Relaxed structures: R-3m Sb(01-15) on I4/mcm Mo5Si3(110)

3 cells of Sb(01-15) on 3 of Mo5Si3(110), with [3-411] along [1-13]; the film is strained by +4.9% and +0.5% in the plane and −1.4% along its normal. The learned potential PET-MAD placed the film on the substrate, for up to three pairs of terminations. DFT then relaxed up to 6 Å on each side of the interface, with the rest of the substrate held and the rest of the film rigid, and the same atoms of each slab alone.

The strained slab of R-3m Sb(01-15) alone (Sb36), relaxed in r2SCAN+rVV10:
36
Lattice="7.338 6.8119 0 -7.338 6.8119 0 0 0 23.04" pbc="T T F"
Sb -3.205 5.543 6.539
Sb 4.132 7.813 6.54
Sb -3.205 10.084 6.538
Sb 2.396 5.542 7.226
Sb -4.942 7.813 7.226
Sb 2.396 10.084 7.226
Sb -0.168 3.273 8.236
Sb -0.168 7.814 8.236
Sb -0.168 12.356 8.236
Sb -1.85 5.544 9.051
Sb 5.488 7.815 9.052
Sb -1.85 10.085 9.05
Sb 3.069 5.542 10.01
Sb -4.269 7.814 10.011
Sb 3.069 10.084 10.011
Sb 1.306 3.273 10.694
Sb 1.306 7.814 10.695
Sb 1.306 12.356 10.695
Sb -0.777 0.996 12.228
Sb -0.777 5.537 12.228
Sb -0.777 10.079 12.228
Sb -2.53 3.272 12.965
Sb 4.808 5.542 12.965
Sb -2.53 7.813 12.965
Sb 2.398 3.272 13.985
Sb -4.939 5.543 13.985
Sb 2.398 7.813 13.985
Sb 0.676 1.001 14.726
Sb 0.676 5.542 14.726
Sb 0.676 10.083 14.726
Sb -1.835 3.277 15.777
Sb 5.503 5.548 15.777
Sb -1.835 7.818 15.777
Sb -3.563 5.545 16.494
Sb 3.775 7.816 16.494
Sb -3.563 10.086 16.494

The interface (Mo60Sb36Si36), relaxed in r2SCAN+rVV10:
132
Lattice="7.338 6.8119 0 -7.338 6.8119 0 0 0 38.4" pbc="T T F"
Si -3.673 6.812 7.1
Si 1.219 6.812 7.1
Si 6.111 6.812 7.1
Si 0.01 3.402 7.986
Mo -4.865 8.863 8.049
Mo 0.027 8.863 8.049
Mo 4.919 8.863 8.049
Si -2.437 10.214 7.986
Si 2.455 10.214 7.986
Mo -2.47 4.764 8.052
Mo 2.422 4.764 8.052
Mo -0.024 11.575 8.052
Mo 0.1 1.019 8.964
Mo -4.989 5.789 8.969
Mo -0.097 5.789 8.969
Mo 4.795 5.789 8.969
Mo -2.346 7.831 8.964
Mo 2.546 7.831 8.964
Mo -3.679 3.414 10.356
Mo -1.212 3.398 10.351
Mo 1.213 3.414 10.356
Si -2.475 5.704 10.361
Si 2.417 5.704 10.361
Si -4.863 7.923 10.36
Si 0.028 7.923 10.36
Si 4.92 7.923 10.36
Mo -3.659 10.21 10.351
Mo -1.233 10.226 10.356
Mo 1.234 10.21 10.351
Si -0.029 12.516 10.361
Mo -0.001 1.002 11.701
Mo -4.891 5.812 11.702
Mo 0.001 5.812 11.702
Mo 4.893 5.812 11.702
Mo -2.447 7.814 11.701
Mo 2.445 7.814 11.701
Si 0 3.406 12.618
Si -2.446 10.218 12.618
Si 2.446 10.218 12.618
Mo -2.446 4.764 12.743
Mo 2.446 4.764 12.743
Mo -4.892 8.86 12.743
Mo 0 8.86 12.743
Mo 4.892 8.86 12.743
Mo 0 11.576 12.743
Si -6.115 6.812 13.745
Si -3.669 6.812 13.745
Si -1.223 6.812 13.745
Si 1.223 6.812 13.745
Si 3.669 6.812 13.745
Si 6.115 6.812 13.745
Mo 0 2.048 14.747
Mo -4.892 4.764 14.747
Mo 0 4.764 14.747
Mo 4.892 4.764 14.747
Mo -2.446 8.86 14.747
Mo 2.446 8.86 14.747
Si -2.46 3.412 14.88
Si 2.454 3.406 14.858
Si -0.005 10.201 14.872
Mo -2.45 5.822 15.805
Mo 2.447 5.816 15.806
Mo -4.887 7.798 15.804
Mo -0.011 7.793 15.802
Mo 4.891 7.801 15.778
Mo 0.008 12.613 15.788
Si -0.002 1.138 17.107
Mo -1.238 3.438 17.121
Mo 1.218 3.425 17.102
Si 2.425 7.936 17.146
Mo -3.67 10.193 17.123
Mo -1.223 10.192 17.137
Mo 1.218 10.196 17.132
Mo -3.668 3.409 17.164
Si -4.888 5.663 17.16
Si -0.021 5.708 17.179
Si 4.904 5.67 17.156
Si -2.407 7.904 17.169
Mo 4.946 7.862 18.447
Mo -0.008 12.626 18.443
Mo 2.489 5.816 18.501
Mo -4.899 7.814 18.477
Mo -2.502 5.782 18.588
Mo 0.026 7.798 18.61
Mo 0.014 2.139 19.396
Si 2.387 3.429 19.358
Si -0.017 10.114 19.406
Si -2.386 3.405 19.502
Mo -4.979 4.694 19.543
Mo 4.891 4.746 19.547
Mo -2.556 8.821 19.514
Mo 2.587 8.833 19.505
Mo -0.006 4.831 19.578
Si 4.081 6.869 20.534
Si -6.445 7.001 20.511
Si -1.216 6.881 20.636
Sb -3.88 6.781 21.035
Sb 1.486 6.785 21.052
Sb -0.274 11.755 21.439
Sb -3.505 10.24 21.723
Sb 0.738 3.304 21.823
Sb 2.655 10.078 21.947
Sb -2.467 4.708 23.292
Sb -0.776 7.167 23.33
Sb 4.703 7.348 23.318
Sb -2.131 9.616 24.097
Sb -5.522 7.288 24.243
Sb -0.863 2.583 24.298
Sb -0.718 12.291 24.447
Sb 1.298 5.036 24.95
Sb 1.333 9.615 24.874
Sb -4.186 5.068 25.589
Sb 2.962 7.33 25.722
Sb 2.864 2.733 25.811
Sb -2.116 2.779 27.157
Sb 5.222 5.05 27.157
Sb -2.116 7.321 27.157
Sb -0.364 0.513 27.894
Sb -0.364 5.055 27.894
Sb -0.364 9.596 27.894
Sb 2.046 2.784 28.914
Sb -5.292 5.055 28.914
Sb 2.046 7.326 28.914
Sb 3.768 5.054 29.655
Sb -3.57 7.325 29.655
Sb 3.768 9.596 29.655
Sb -1.059 5.06 30.706
Sb 6.279 7.331 30.706
Sb -1.059 9.601 30.706
Sb 0.669 2.787 31.422
Sb 0.669 7.328 31.422
Sb 0.669 11.869 31.422

The interface (Mo60Sb36Si36), relaxed in r2SCAN+rVV10:
132
Lattice="7.338 6.8119 0 -7.338 6.8119 0 0 0 38.4" pbc="T T F"
Si 0.003 3.407 7.129
Si -2.443 10.219 7.129
Si 2.449 10.219 7.129
Mo -2.442 4.646 7.335
Mo 2.45 4.646 7.335
Mo -4.891 8.995 7.334
Mo 0.001 8.995 7.334
Mo 4.893 8.995 7.334
Mo 0.004 11.458 7.335
Mo 0.003 1.058 8.193
Mo -4.889 5.76 8.193
Mo 0.003 5.76 8.193
Mo 4.895 5.76 8.193
Mo -2.443 7.87 8.193
Mo 2.449 7.87 8.193
Mo -1.21 3.406 9.541
Mo 1.21 3.409 9.54
Si -2.446 5.714 9.546
Si 2.446 5.714 9.546
Si -4.895 7.914 9.545
Si -0.003 7.914 9.545
Si 4.889 7.914 9.545
Mo -3.656 10.218 9.541
Mo -1.236 10.221 9.54
Mo 1.236 10.218 9.541
Mo 3.656 10.221 9.54
Si 0 12.526 9.546
Mo 0.001 1.009 10.879
Mo -4.89 5.806 10.878
Mo 0.002 5.806 10.878
Mo 4.894 5.806 10.878
Mo -2.445 7.821 10.879
Mo 2.447 7.821 10.879
Si -0.001 3.407 11.832
Si -2.447 10.219 11.832
Si 2.445 10.219 11.832
Mo -2.444 4.763 11.922
Mo 2.448 4.763 11.922
Mo -4.891 8.863 11.921
Mo 0.001 8.863 11.921
Mo 4.893 8.863 11.921
Mo 0.002 11.575 11.922
Si -6.115 6.812 12.928
Si -3.669 6.812 12.928
Si -1.223 6.812 12.928
Si 1.223 6.812 12.928
Si 3.669 6.812 12.928
Si 6.115 6.812 12.928
Mo 0 2.048 13.93
Mo -4.892 4.764 13.93
Mo 0 4.764 13.93
Mo 4.892 4.764 13.93
Mo -2.446 8.86 13.93
Mo 2.446 8.86 13.93
Si -2.446 3.406 14.055
Si 2.446 3.406 14.055
Si 0 10.218 14.055
Mo -2.443 5.817 14.965
Mo 2.444 5.819 14.973
Mo -4.891 7.804 14.971
Mo 0.005 7.796 14.964
Mo 4.887 7.801 14.969
Mo -0.003 12.634 14.961
Si -0.011 1.119 16.332
Mo -3.654 3.397 16.34
Mo -1.227 3.393 16.315
Mo 1.229 3.394 16.329
Si -4.897 5.678 16.308
Si -0.013 5.681 16.333
Si 4.894 5.681 16.343
Si -2.43 7.928 16.33
Si 2.454 7.934 16.322
Mo -3.67 10.211 16.332
Mo -1.211 10.211 16.335
Mo 1.216 10.206 16.32
Mo -2.418 5.769 17.68
Mo 2.436 5.781 17.681
Mo -4.887 7.814 17.688
Mo -0.027 7.835 17.691
Mo 4.917 7.821 17.717
Mo -0.02 12.584 17.662
Si -2.361 3.384 18.65
Si 2.442 3.391 18.628
Mo 0.032 2.006 18.741
Mo -4.905 4.749 18.653
Mo 0.016 4.752 18.726
Mo -2.455 8.833 18.727
Mo 2.427 8.857 18.685
Si 0.014 10.209 18.674
Mo 4.888 4.752 18.757
Si -6.131 6.735 19.692
Si 3.689 6.748 19.703
Si -3.66 6.766 19.737
Si 1.165 6.789 19.695
Si -1.25 6.793 19.753
Si 6.13 6.769 19.79
Sb 0.83 3.424 21.011
Sb -3.36 10.253 21.018
Sb 3.426 10.354 20.971
Sb 2.416 7.622 21.795
Sb -4.715 7.327 22.142
Sb 1.199 11.634 22.331
Sb 6.205 6.746 23.147
Sb -0.94 8.928 23.18
Sb -1.119 4.398 23.307
Sb 4.629 4.393 23.856
Sb -2.658 6.769 24.127
Sb 4.581 9.052 24.266
Sb 2.298 6.589 25.019
Sb -5.102 8.873 25.005
Sb 2.196 11.177 25.023
Sb 0.541 4.397 25.701
Sb -6.899 6.735 25.725
Sb 0.52 8.851 25.682
Sb -1.687 2.096 27.109
Sb -1.687 6.637 27.109
Sb -1.687 11.178 27.109
Sb -3.439 4.371 27.845
Sb 3.899 6.642 27.845
Sb -3.439 8.912 27.845
Sb 1.489 4.371 28.866
Sb -5.849 6.642 28.866
Sb 1.489 8.913 28.866
Sb -0.233 2.1 29.606
Sb -0.233 6.642 29.606
Sb -0.233 11.183 29.606
Sb -2.744 4.377 30.657
Sb 4.594 6.647 30.657
Sb -2.744 8.918 30.657
Sb 2.866 4.374 31.374
Sb -4.472 6.644 31.374
Sb 2.866 8.915 31.374
